Relaxed surfaces of Pd5AlP (P4/mmm)

Miller indices refer to the conventional cell with roughly a = 3.9 Å, c = 6.7 Å. A slab's termination, or an adsorbate's site, needn't be the most stable one. Unless it was free, the lattice is the bulk crystal's, which may come from another functional.

A (112) slab with C added as an adsorbate (Al4CP4Pd20), relaxed in RPBE with the first 14 atoms held:
29
Lattice="5.5905 0 0 0 8.8582 0 0 0 21.1319" pbc="T T F"
Pd 1.408 2.943 5.928
Pd 4.182 2.943 5.928
P 2.795 0.923 6.083
Pd 0 5.3 6.122
Al 2.795 5.311 6.269
Pd 1.427 7.767 6.254
Pd 4.163 7.767 6.254
Pd 1.393 1.132 8.041
Pd 4.197 1.132 8.041
Al 0 3.567 8.191
P 0 8.012 8.173
Pd 2.795 3.533 8.277
Pd 1.398 5.991 8.438
Pd 4.193 5.991 8.438
Pd 1.412 8.245 10.2
Pd 4.178 8.245 10.2
Al 2.795 1.806 10.305
Pd 0 1.82 10.399
P 2.795 6.205 10.431
Pd 1.399 4.208 10.625
Pd 4.191 4.208 10.625
Al 0 8.78 12.31
Pd 1.379 6.47 12.385
Pd 4.212 6.47 12.385
P 0 4.5 12.605
Pd 2.795 0.042 12.667
Pd 1.365 2.413 12.808
Pd 4.225 2.413 12.808
C 2.795 1.622 13.777

A (112) slab with C added as an adsorbate (Al4CP4Pd20), relaxed in RPBE with the first 14 atoms held:
29
Lattice="5.5905 0 0 0 8.8582 0 0 0 21.1319" pbc="T T F"
Pd 1.408 2.943 5.928
Pd 4.182 2.943 5.928
P 2.795 0.923 6.083
Pd 0 5.3 6.122
Al 2.795 5.311 6.269
Pd 1.427 7.767 6.254
Pd 4.163 7.767 6.254
Pd 1.393 1.132 8.041
Pd 4.197 1.132 8.041
Al 0 3.567 8.191
P 0 8.012 8.173
Pd 2.795 3.533 8.277
Pd 1.398 5.991 8.438
Pd 4.193 5.991 8.438
Pd 4.173 8.228 10.212
Pd 1.397 8.259 10.186
Al 2.778 1.795 10.33
Pd 5.541 1.841 10.359
P 2.8 6.21 10.421
Pd 1.246 4.257 10.523
Pd 4.025 4.146 10.811
Pd 1.426 6.475 12.366
Pd 4.214 6.484 12.426
Al 5.547 8.666 12.378
Pd 2.748 0.297 12.544
P 0.045 4.57 12.579
Pd 2.05 3.014 12.83
Pd 4.976 2.32 13.061
C 1.175 1.334 13.254

A (112) slab with CH3 added as an adsorbate (Al4CH3P4Pd20), relaxed in RPBE with the first 14 atoms held:
32
Lattice="5.5905 0 0 0 8.8582 0 0 0 21.1319" pbc="T T F"
Pd 1.408 2.943 5.928
Pd 4.182 2.943 5.928
P 2.795 0.923 6.083
Pd 0 5.3 6.122
Al 2.795 5.311 6.269
Pd 1.427 7.767 6.254
Pd 4.163 7.767 6.254
Pd 1.393 1.132 8.041
Pd 4.197 1.132 8.041
Al 0 3.567 8.191
P 0 8.012 8.173
Pd 2.795 3.533 8.277
Pd 1.398 5.991 8.438
Pd 4.193 5.991 8.438
Pd 1.405 8.237 10.2
Pd 4.176 8.238 10.2
Pd 5.588 1.83 10.373
P 2.793 6.211 10.448
Al 2.792 1.785 10.477
Pd 1.404 4.212 10.585
Pd 4.183 4.214 10.586
Al 5.584 0.043 12.319
Pd 1.365 6.445 12.358
Pd 4.219 6.447 12.359
P 5.588 4.408 12.527
Pd 2.79 0.118 12.582
Pd 1.399 2.453 12.776
Pd 4.182 2.453 12.773
C 2.786 1.39 14.561
H 2.78 0.357 14.946
H 1.901 1.893 14.989
H 3.676 1.885 14.986
